Relaxed structures: P41212 Ti5Si4(001) on Fm-3m GeTe(100)

2 cells of Ti5Si4(001) on 5 of GeTe(100), with [1-10] along [01-3]; the film is strained by −0.5% and −0.5% in the plane and +0.3% along its normal. The learned potential PET-MAD placed the film on the substrate, for up to three pairs of terminations. DFT then relaxed up to 6 Å on each side of the interface, with the rest of the substrate held and the rest of the film rigid, and the same atoms of each slab alone.

The interface (40 Ge, 32 Si, 40 Te and 40 Ti atoms), relaxed in r2SCAN+rVV10:
152
Lattice="4.2036 8.4071 0 -8.4071 4.2036 0 0 0 48" pbc="T T F"
Te -4.203 4.084 6.933
Te 0.001 4.084 6.933
Te -4.203 8.287 6.933
Te 0.001 8.288 6.933
Te -4.203 12.491 6.933
Ge -2.101 2.268 7.105
Ge -6.304 6.472 7.105
Ge -2.101 6.472 7.105
Ge 2.103 6.472 7.105
Ge -2.101 10.676 7.105
Ge -0.004 0.092 9.767
Ge -4.208 4.295 9.767
Ge -0.004 4.295 9.767
Ge -4.208 8.499 9.767
Ge -0.004 8.499 9.767
Te -2.101 2.001 9.887
Te -6.305 6.205 9.887
Te -2.101 6.205 9.887
Te 2.102 6.205 9.887
Te -2.101 10.408 9.887
Te 0 0 12.909
Ge -2.102 2.102 12.909
Te -4.204 4.204 12.909
Te 0 4.204 12.909
Ge -6.305 6.305 12.909
Ge -2.102 6.305 12.909
Ge 2.102 6.305 12.909
Te -4.204 8.407 12.909
Te 0 8.407 12.909
Ge -2.102 10.509 12.909
Ge 0 0 15.882
Te -2.102 2.102 15.882
Ge -4.204 4.204 15.882
Ge 0 4.204 15.882
Te -6.305 6.305 15.882
Te -2.102 6.305 15.882
Te 2.102 6.305 15.882
Ge -4.204 8.407 15.882
Ge 0 8.407 15.882
Te -2.102 10.509 15.882
Te 0 0 18.854
Ge -2.102 2.102 18.854
Te -4.204 4.204 18.854
Te 0 4.204 18.854
Ge -6.305 6.305 18.854
Ge -2.102 6.305 18.854
Ge 2.102 6.305 18.854
Te -4.204 8.407 18.854
Te 0 8.407 18.854
Ge -2.102 10.509 18.854
Ge 0 0 21.826
Te -2.102 2.102 21.826
Ge -4.204 4.204 21.826
Ge 0 4.204 21.826
Te -6.305 6.305 21.826
Te -2.102 6.305 21.826
Te 2.102 6.305 21.826
Ge -4.204 8.407 21.826
Ge 0 8.407 21.826
Te -2.102 10.509 21.826
Ge -2.055 10.719 24.627
Ge -2.062 2.264 24.716
Te -4.204 4.194 24.747
Ge -2.092 6.496 24.713
Ge 2.165 6.491 24.747
Ge -6.215 6.475 24.77
Te -4.216 8.406 24.773
Te -0.034 8.397 24.81
Te 4.186 8.406 24.811
Te -0.018 4.179 24.868
Te -2.096 10.558 27.465
Te -5.99 6.109 27.765
Ge -0.063 4.473 27.929
Te -2.174 6.159 27.924
Te 2.006 6.223 27.914
Ge 0.165 8.271 28.037
Te -2.355 1.994 28.098
Ge -8.008 4.018 28.452
Ge -4.657 8.199 28.664
Ti 0.008 2.252 29.346
Ti -2.209 8.59 29.355
Ge -5.034 3.123 29.766
Ti -3.879 5.733 30.067
Ti 2.589 7.996 30.054
Si -1.132 4.404 30.299
Si -3.347 10.821 30.304
Si -6.131 7.041 30.607
Si 0.166 9.049 30.581
Ti -0.557 6.743 30.9
Ti -2.684 2.641 30.986
Ti -6.835 4.716 31.03
Ti -4.739 8.96 31.136
Si 1.755 6.226 31.734
Si -2.809 7.503 31.737
Si -0.699 1.234 31.771
Si -4.502 4.143 31.925
Ti 0.544 3.69 32.237
Ti -1.603 10.019 32.176
Ti -2.219 5.077 32.548
Ti -4.348 11.393 32.58
Ti -4.948 6.477 33.016
Ti 1.346 8.562 32.991
Si -6.271 3.929 33.41
Si 0.06 6.044 33.354
Si -1.635 2.644 33.475
Si -3.715 8.943 33.51
Ti 0.296 1.213 34.139
Ti -3.886 3.341 34.145
Ti 2.41 5.452 34.093
Ti -1.79 7.492 34.115
Si -6.701 7.331 34.699
Si -0.404 9.422 34.69
Si -3.291 5.632 34.861
Si 3 7.737 34.862
Ti -0.792 4.38 35.247
Ti -2.894 10.685 35.247
Ti -5.731 5.002 35.643
Ti 0.575 7.103 35.643
Ti -2.256 1.46 36.032
Ti -4.358 7.765 36.032
Si -4.755 2.706 36.395
Si 1.55 4.808 36.395
Si -8.176 4.406 36.584
Si -1.87 6.508 36.584
Ti 0.953 2.469 37.117
Ti -1.149 8.774 37.117
Ti -3.292 4.549 37.164
Ti 3.013 6.651 37.164
Si -1.375 3.15 37.771
Si -3.476 9.456 37.771
Si -5.169 6.103 37.9
Si 1.137 8.205 37.9
Ti -6.385 3.534 38.228
Ti -0.08 5.636 38.228
Ti -3.694 2.191 38.668
Ti -5.796 8.496 38.668
Ti -0.947 0.826 39.185
Ti -3.049 7.131 39.185
Si 0.303 3.249 39.459
Si -4.253 4.662 39.521
Si 2.053 6.764 39.521
Si -1.799 9.554 39.459
Ti -1.997 3.93 40.183
Ti -6.19 6.107 40.246
Ti 0.116 8.209 40.246
Ti -4.099 10.235 40.183
Si -7.443 4.058 40.71
Si -1.138 6.159 40.71
Ti -5.165 2.907 41.002
Ti 1.141 5.009 41.002
Si -2.833 1.771 41.096
Si -4.934 8.076 41.096

The strained slab of P41212 Ti5Si4(001) alone (32 Si and 40 Ti atoms), relaxed in r2SCAN+rVV10:
72
Lattice="4.2036 8.4071 0 -8.4071 4.2036 0 0 0 25.6" pbc="T T F"
Ti -0.157 2.369 7.076
Ti -2.259 8.675 7.076
Si -1.372 4.563 7.511
Si -3.474 10.868 7.511
Ti -3.668 5.927 7.678
Ti 2.637 8.028 7.678
Si -6.086 6.957 7.818
Si 0.22 9.059 7.818
Ti -6.937 4.689 8.404
Ti -0.631 6.791 8.404
Ti -2.689 2.633 8.517
Ti -4.79 8.938 8.517
Si -4.579 4.105 9.146
Si 1.726 6.207 9.146
Si -0.701 1.288 9.269
Si -2.803 7.594 9.269
Ti 0.474 3.704 9.492
Ti -1.628 10.009 9.492
Ti -2.266 5.09 9.992
Ti -4.368 11.396 9.992
Ti -4.951 6.461 10.427
Ti 1.354 8.562 10.427
Si -6.28 3.94 10.776
Si 0.025 6.042 10.776
Si -1.643 2.663 10.948
Si -3.745 8.968 10.948
Ti -3.926 3.354 11.499
Ti 2.379 5.456 11.499
Ti 0.295 1.213 11.589
Ti -1.806 7.519 11.589
Si -6.703 7.339 12.112
Si -0.398 9.44 12.112
Si -3.308 5.632 12.281
Si 2.998 7.734 12.281
Ti -0.801 4.392 12.664
Ti -2.903 10.697 12.664
Ti -5.74 5.013 13.059
Ti 0.565 7.115 13.059
Ti -2.266 1.472 13.449
Ti -4.368 7.777 13.449
Si -4.764 2.718 13.812
Si 1.541 4.82 13.812
Si -8.185 4.418 14.001
Si -1.88 6.52 14.001
Ti 0.943 2.481 14.534
Ti -1.159 8.786 14.534
Ti -3.301 4.561 14.58
Ti 3.004 6.663 14.58
Si -1.384 3.162 15.188
Si -3.486 9.468 15.188
Si -5.178 6.115 15.317
Si 1.127 8.217 15.317
Ti -6.395 3.546 15.645
Ti -0.09 5.648 15.645
Ti -3.704 2.203 16.085
Ti -5.806 8.508 16.085
Ti -0.957 0.838 16.602
Ti -3.058 7.144 16.602
Si 0.293 3.261 16.876
Si -4.262 4.674 16.938
Si 2.043 6.776 16.938
Si -1.809 9.566 16.876
Ti -2.007 3.942 17.599
Ti -4.109 10.247 17.599
Ti -6.199 6.119 17.662
Ti 0.106 8.221 17.662
Si -7.453 4.07 18.127
Si -1.148 6.171 18.127
Ti -5.174 2.919 18.419
Ti 1.131 5.021 18.419
Si -2.842 1.783 18.513
Si -4.944 8.088 18.513

The interface (40 Ge, 32 Si, 40 Te and 40 Ti atoms), relaxed in r2SCAN+rVV10:
152
Lattice="4.2036 8.4071 0 -8.4071 4.2036 0 0 0 48" pbc="T T F"
Te -4.203 4.084 6.85
Te 0.001 4.084 6.85
Te -4.203 8.287 6.85
Te 0.001 8.288 6.85
Te -4.203 12.491 6.85
Ge -2.101 2.268 7.022
Ge -6.304 6.472 7.022
Ge -2.101 6.472 7.022
Ge 2.103 6.472 7.022
Ge -2.101 10.676 7.022
Ge -0.004 0.092 9.685
Ge -4.208 4.295 9.685
Ge -0.004 4.295 9.685
Ge -4.208 8.499 9.685
Ge -0.004 8.499 9.685
Te -2.101 2.001 9.804
Te -6.305 6.205 9.804
Te -2.101 6.205 9.804
Te 2.102 6.205 9.804
Te -2.101 10.408 9.804
Te 0 0 12.827
Ge -2.102 2.102 12.827
Te -4.204 4.204 12.827
Te 0 4.204 12.827
Ge -6.305 6.305 12.827
Ge -2.102 6.305 12.827
Ge 2.102 6.305 12.827
Te -4.204 8.407 12.827
Te 0 8.407 12.827
Ge -2.102 10.509 12.827
Ge 0 0 15.799
Te -2.102 2.102 15.799
Ge -4.204 4.204 15.799
Ge 0 4.204 15.799
Te -6.305 6.305 15.799
Te -2.102 6.305 15.799
Te 2.102 6.305 15.799
Ge -4.204 8.407 15.799
Ge 0 8.407 15.799
Te -2.102 10.509 15.799
Te 0 0 18.772
Ge -2.102 2.102 18.772
Te -4.204 4.204 18.772
Te 0 4.204 18.772
Ge -6.305 6.305 18.772
Ge -2.102 6.305 18.772
Ge 2.102 6.305 18.772
Te -4.204 8.407 18.772
Te 0 8.407 18.772
Ge -2.102 10.509 18.772
Ge 0 0 21.744
Te -2.102 2.102 21.744
Ge -4.204 4.204 21.744
Ge 0 4.204 21.744
Te -6.305 6.305 21.744
Te -2.102 6.305 21.744
Te 2.102 6.305 21.744
Ge -4.204 8.407 21.744
Ge 0 8.407 21.744
Te -2.102 10.509 21.744
Ge -1.937 2.163 24.537
Te -0.007 0.009 24.641
Te -0.032 4.231 24.551
Ge -6.115 6.325 24.557
Ge 2.27 6.369 24.558
Te -4.235 8.42 24.624
Ge -1.934 10.59 24.559
Te -4.193 4.221 24.685
Te 0.013 8.457 24.697
Ge -1.899 6.404 24.76
Ge -1.02 6.556 27.441
Ge -0.054 2.889 27.631
Te 1.402 5.373 27.728
Te -6.27 3.974 28.037
Te -3.105 8.786 28.014
Te 2.602 8.759 28.157
Te -2.178 4.499 28.831
Ge 0.451 9.835 29.014
Ge -5.301 7.2 29.273
Ge -4.245 10.714 29.365
Si -7.308 5.851 29.547
Si -0.882 7.827 29.52
Ti 0.388 4.127 30.123
Ti 1.662 6.897 30.112
Ti -4.666 4.791 30.157
Ti -1.792 10.396 30.156
Ti -1.099 1.311 30.836
Ti -3.144 7.644 30.801
Si -3.616 2.594 31.121
Si -5.654 8.876 31.056
Si -0.655 6.333 31.319
Si -7.076 4.264 31.376
Ti -2.089 4.419 31.727
Ti 0.023 8.675 31.833
Ti -6.277 6.546 31.856
Ti -4.177 10.708 31.87
Si -0.177 3.053 32.525
Si -3.992 5.876 32.47
Si 2.277 7.95 32.463
Si -2.274 9.317 32.555
Ti -5.273 3.396 32.972
Ti 1.097 5.474 32.968
Ti -2.493 2.01 33.343
Ti -4.587 8.313 33.352
Ti -1.87 6.953 33.744
Ti 0.209 0.664 33.761
Si -3.104 4.42 34.118
Si 3.186 6.526 34.163
Si 1.486 3.137 34.278
Si -0.611 9.449 34.281
Ti -4.987 5.943 34.847
Ti -0.821 3.819 34.894
Ti 1.308 8.049 34.85
Ti -2.927 10.124 34.899
Si -6.434 3.996 35.461
Si -0.129 6.098 35.461
Si -1.419 1.48 35.63
Si -3.521 7.786 35.63
Ti -3.935 2.763 36.006
Ti 2.37 4.865 36.006
Ti -2.571 5.495 36.392
Ti 3.735 7.597 36.392
Ti 0.909 1.932 36.793
Ti -1.192 8.237 36.793
Si -5.007 4.904 37.159
Si 1.298 7.006 37.159
Si -1.567 3.176 37.316
Si -3.669 9.481 37.316
Ti -0.191 5.119 37.895
Ti -2.293 11.425 37.895
Ti -4.387 7.162 37.955
Ti 1.919 9.264 37.955
Si 1.74 3.657 38.544
Si -0.362 9.962 38.544
Si 0.065 0.285 38.68
Si -2.037 6.591 38.68
Ti -3.335 4.074 38.918
Ti 2.97 6.175 38.918
Ti -6.078 5.456 39.474
Ti 0.227 7.558 39.474
Ti -0.412 2.644 39.751
Ti -2.514 8.95 39.751
Si -5.38 3.036 40.283
Si 0.925 5.138 40.283
Si -3.729 6.308 40.366
Si 2.576 8.41 40.366
Ti -5.603 7.807 40.89
Ti 0.702 9.909 40.89
Ti -1.347 5.756 40.961
Ti -3.449 12.062 40.961
Si -2.295 3.561 41.272
Si -4.396 9.866 41.272

The strained slab of P41212 Ti5Si4(001) alone (32 Si and 40 Ti atoms), relaxed in r2SCAN+rVV10:
72
Lattice="4.2036 8.4071 0 -8.4071 4.2036 0 0 0 25.6" pbc="T T F"
Si -6.977 5.788 6.928
Si -0.671 7.891 6.929
Ti -4.692 4.689 7.641
Ti 1.613 6.791 7.641
Ti 0.368 4.016 7.684
Ti -1.734 10.321 7.684
Si -3.546 2.496 8.32
Si -5.647 8.801 8.32
Ti -0.877 1.343 8.381
Ti -2.979 7.648 8.381
Si -7.014 4.156 8.633
Si -0.709 6.258 8.633
Ti -2.09 4.322 9.22
Ti -4.191 10.628 9.22
Ti -6.274 6.52 9.308
Ti 0.031 8.622 9.308
Si -3.987 5.829 9.853
Si 2.318 7.931 9.853
Si -0.15 3.05 10.011
Si -2.251 9.356 10.011
Ti -5.231 3.382 10.363
Ti 1.074 5.484 10.363
Ti -2.467 1.985 10.734
Ti -4.569 8.29 10.734
Ti 0.247 0.629 11.158
Ti -1.855 6.935 11.158
Si -3.092 4.393 11.549
Si 3.213 6.495 11.549
Si 1.515 3.135 11.723
Si -0.586 9.441 11.723
Ti -0.807 3.817 12.328
Ti -4.971 5.926 12.256
Ti 1.334 8.028 12.256
Ti -2.909 10.122 12.328
Si -6.416 3.987 12.877
Si -0.111 6.089 12.877
Si -1.401 1.471 13.046
Si -3.503 7.777 13.046
Ti -3.917 2.754 13.422
Ti 2.388 4.855 13.422
Ti -2.552 5.486 13.807
Ti 3.753 7.588 13.807
Ti 0.928 1.922 14.208
Ti -1.174 8.228 14.208
Si -4.989 4.895 14.574
Si 1.317 6.997 14.574
Si -1.549 3.167 14.731
Si -3.651 9.472 14.731
Ti -0.173 5.11 15.31
Ti -2.275 11.415 15.31
Ti -4.368 7.153 15.37
Ti 1.937 9.255 15.37
Si 1.758 3.648 15.959
Si -0.344 9.953 15.959
Si 0.083 0.276 16.095
Si -2.019 6.581 16.095
Ti -3.317 4.064 16.333
Ti 2.988 6.166 16.333
Ti -6.06 5.447 16.889
Ti 0.246 7.548 16.889
Ti -0.394 2.635 17.167
Ti -2.496 8.94 17.167
Si -5.362 3.026 17.698
Si 0.943 5.128 17.698
Si -3.711 6.299 17.781
Si 2.594 8.4 17.781
Ti -5.585 7.798 18.305
Ti 0.721 9.9 18.305
Ti -1.329 5.747 18.377
Ti -3.431 12.052 18.377
Si -2.276 3.551 18.688
Si -4.378 9.857 18.688

The interface (40 Ge, 32 Si, 40 Te and 40 Ti atoms), relaxed in r2SCAN+rVV10:
152
Lattice="4.2036 8.4071 0 -8.4071 4.2036 0 0 0 48" pbc="T T F"
Te -4.203 4.084 6.794
Te 0.001 4.084 6.794
Te -4.203 8.287 6.794
Te 0.001 8.288 6.794
Te -4.203 12.491 6.794
Ge -2.101 2.268 6.966
Ge -6.304 6.472 6.966
Ge -2.101 6.472 6.966
Ge 2.103 6.472 6.966
Ge -2.101 10.676 6.966
Ge -0.004 0.092 9.628
Ge -4.208 4.295 9.628
Ge -0.004 4.295 9.628
Ge -4.208 8.499 9.628
Ge -0.004 8.499 9.628
Te -2.101 2.001 9.747
Te -6.305 6.205 9.747
Te -2.101 6.205 9.747
Te 2.102 6.205 9.747
Te -2.101 10.408 9.747
Te 0 0 12.77
Ge -2.102 2.102 12.77
Te -4.204 4.204 12.77
Te 0 4.204 12.77
Ge -6.305 6.305 12.77
Ge -2.102 6.305 12.77
Ge 2.102 6.305 12.77
Te -4.204 8.407 12.77
Te 0 8.407 12.77
Ge -2.102 10.509 12.77
Ge 0 0 15.743
Te -2.102 2.102 15.743
Ge -4.204 4.204 15.743
Ge 0 4.204 15.743
Te -6.305 6.305 15.743
Te -2.102 6.305 15.743
Te 2.102 6.305 15.743
Ge -4.204 8.407 15.743
Ge 0 8.407 15.743
Te -2.102 10.509 15.743
Te 0 0 18.715
Ge -2.102 2.102 18.715
Te -4.204 4.204 18.715
Te 0 4.204 18.715
Ge -6.305 6.305 18.715
Ge -2.102 6.305 18.715
Ge 2.102 6.305 18.715
Te -4.204 8.407 18.715
Te 0 8.407 18.715
Ge -2.102 10.509 18.715
Ge 0 0 21.687
Te -2.102 2.102 21.687
Ge -4.204 4.204 21.687
Ge 0 4.204 21.687
Te -6.305 6.305 21.687
Te -2.102 6.305 21.687
Te 2.102 6.305 21.687
Ge -4.204 8.407 21.687
Ge 0 8.407 21.687
Te -2.102 10.509 21.687
Ge -2.147 6.498 24.512
Ge 2.05 6.517 24.523
Te 4.197 8.402 24.541
Ge -2.164 2.274 24.578
Ge -6.303 6.51 24.621
Te -4.187 8.399 24.606
Ge -2.111 10.716 24.566
Te -4.206 4.196 24.67
Te -0.009 4.187 24.729
Te -0.015 8.403 24.669
Te 2.254 6.311 27.325
Te -1.819 6.651 27.728
Ge -8.298 4.33 27.798
Ge 0.118 4.594 27.797
Te -2.126 10.783 27.84
Te -6.11 6.391 27.876
Te -2.122 2.366 27.994
Ge -4.328 8.616 28.133
Ge -4.15 4.253 28.743
Ge 0.856 7.511 29.427
Ti 0.188 2.674 29.689
Ti -1.961 8.78 29.724
Si -3.173 6.274 29.92
Si 3.199 8.336 30.007
Si 1.446 4.937 30.256
Si -4.932 2.63 30.467
Ti -2.857 1.471 30.583
Ti -5.047 7.723 30.584
Ti -2.939 11.97 30.61
Ti -0.805 5.753 30.699
Si -6.529 5.849 31.41
Si -3.691 9.697 31.411
Si -1.514 3.433 31.451
Si -0.252 8.045 31.532
Ti -3.999 4.617 31.813
Ti 2.27 6.71 31.911
Ti -0.522 1.098 32.223
Ti -2.634 7.382 32.202
Ti 0.831 3.779 32.683
Ti -1.322 10.072 32.759
Si -5.038 6.77 32.993
Si 1.304 8.895 33.042
Si -1.632 5.076 33.146
Si -3.734 11.368 33.132
Ti -2.319 2.771 33.801
Ti -6.558 4.893 33.753
Ti -0.248 6.999 33.776
Ti -4.435 9.055 33.782
Si -4.605 3.458 34.35
Si 1.698 5.547 34.354
Si 0 2.145 34.53
Si -2.121 8.425 34.534
Ti -3.369 5.936 34.869
Ti 2.953 8.031 34.878
Ti -6.09 7.313 35.297
Ti 0.216 9.415 35.297
Ti -0.436 4.495 35.685
Ti -2.538 10.801 35.685
Si -5.492 4.893 36.064
Si 0.813 6.995 36.064
Si -1.673 1.995 36.237
Si -3.775 8.3 36.237
Ti 0.641 1.296 36.837
Ti -3.608 3.378 36.751
Ti 2.697 5.48 36.751
Ti -1.46 7.601 36.837
Si -2.168 5.331 37.396
Si -4.269 11.637 37.396
Si 1.218 3.657 37.562
Si -0.884 9.963 37.562
Ti -4.686 6.564 37.915
Ti 1.619 8.665 37.915
Ti -6.047 3.839 38.347
Ti 0.258 5.941 38.347
Ti -1.119 3.216 38.813
Ti -3.221 9.521 38.813
Si -3.564 4.393 39.067
Si 2.741 6.495 39.067
Si -7.023 6.151 39.197
Si -0.718 8.253 39.197
Ti -0.084 0.052 39.824
Ti -2.186 6.357 39.824
Ti -4.324 2.199 39.916
Ti 1.982 4.3 39.916
Si -2.072 1.376 40.484
Si -4.174 7.681 40.484
Ti -5.204 5.263 40.682
Ti 1.101 7.365 40.682
Si -0.273 5.044 40.797
Si -2.374 11.349 40.797
Ti -2.479 3.846 41.261
Ti -4.581 10.152 41.261

The strained slab of P41212 Ti5Si4(001) alone (32 Si and 40 Ti atoms), relaxed in r2SCAN+rVV10:
72
Lattice="4.2036 8.4071 0 -8.4071 4.2036 0 0 0 25.6" pbc="T T F"
Si -3.064 6.53 7.018
Si 3.241 8.632 7.018
Ti 0.176 2.564 7.169
Ti -1.926 8.869 7.169
Si -4.976 2.745 7.451
Si 1.33 4.847 7.451
Ti -2.896 1.513 7.913
Ti -4.997 7.818 7.913
Ti -7.21 3.629 7.978
Ti -0.905 5.731 7.978
Si -6.441 5.879 8.631
Si -0.135 7.98 8.631
Si -1.579 3.437 8.723
Si -3.681 9.742 8.723
Ti -3.979 4.677 8.966
Ti 2.326 6.778 8.966
Ti -0.508 1.118 9.489
Ti -2.61 7.424 9.489
Ti 0.812 3.78 9.963
Ti -1.29 10.086 9.963
Si -5.015 6.789 10.266
Si 1.29 8.891 10.266
Si -1.666 5.093 10.406
Si -3.768 11.398 10.406
Ti -6.556 4.902 11.006
Ti -0.251 7.004 11.006
Ti -2.336 2.764 11.072
Ti -4.438 9.069 11.072
Si -4.61 3.474 11.582
Si 1.696 5.576 11.582
Si -0.007 2.146 11.782
Si -2.108 8.452 11.782
Ti -3.362 5.964 12.142
Ti 2.943 8.066 12.142
Ti -6.092 7.322 12.55
Ti 0.214 9.424 12.55
Ti -0.438 4.505 12.938
Ti -2.54 10.81 12.938
Si -5.494 4.903 13.316
Si 0.811 7.005 13.316
Si -1.675 2.005 13.489
Si -3.776 8.31 13.489
Ti -3.61 3.387 14.003
Ti 2.695 5.489 14.003
Ti 0.639 1.305 14.089
Ti -1.462 7.61 14.089
Si -2.17 5.341 14.648
Si -4.271 11.646 14.648
Si 1.216 3.667 14.814
Si -0.886 9.972 14.814
Ti -4.688 6.573 15.167
Ti 1.617 8.675 15.167
Ti -6.049 3.848 15.6
Ti 0.256 5.95 15.6
Ti -1.121 3.225 16.065
Ti -3.223 9.53 16.065
Si -3.567 4.403 16.319
Si 2.739 6.505 16.319
Si -7.025 6.16 16.449
Si -0.72 8.262 16.449
Ti -0.086 0.062 17.076
Ti -2.188 6.367 17.076
Ti -4.326 2.208 17.168
Ti 1.98 4.31 17.168
Si -2.074 1.385 17.736
Si -4.176 7.691 17.736
Ti -5.206 5.273 17.934
Ti 1.099 7.375 17.934
Si -0.275 5.053 18.049
Si -2.376 11.359 18.049
Ti -2.481 3.856 18.513
Ti -4.583 10.161 18.513
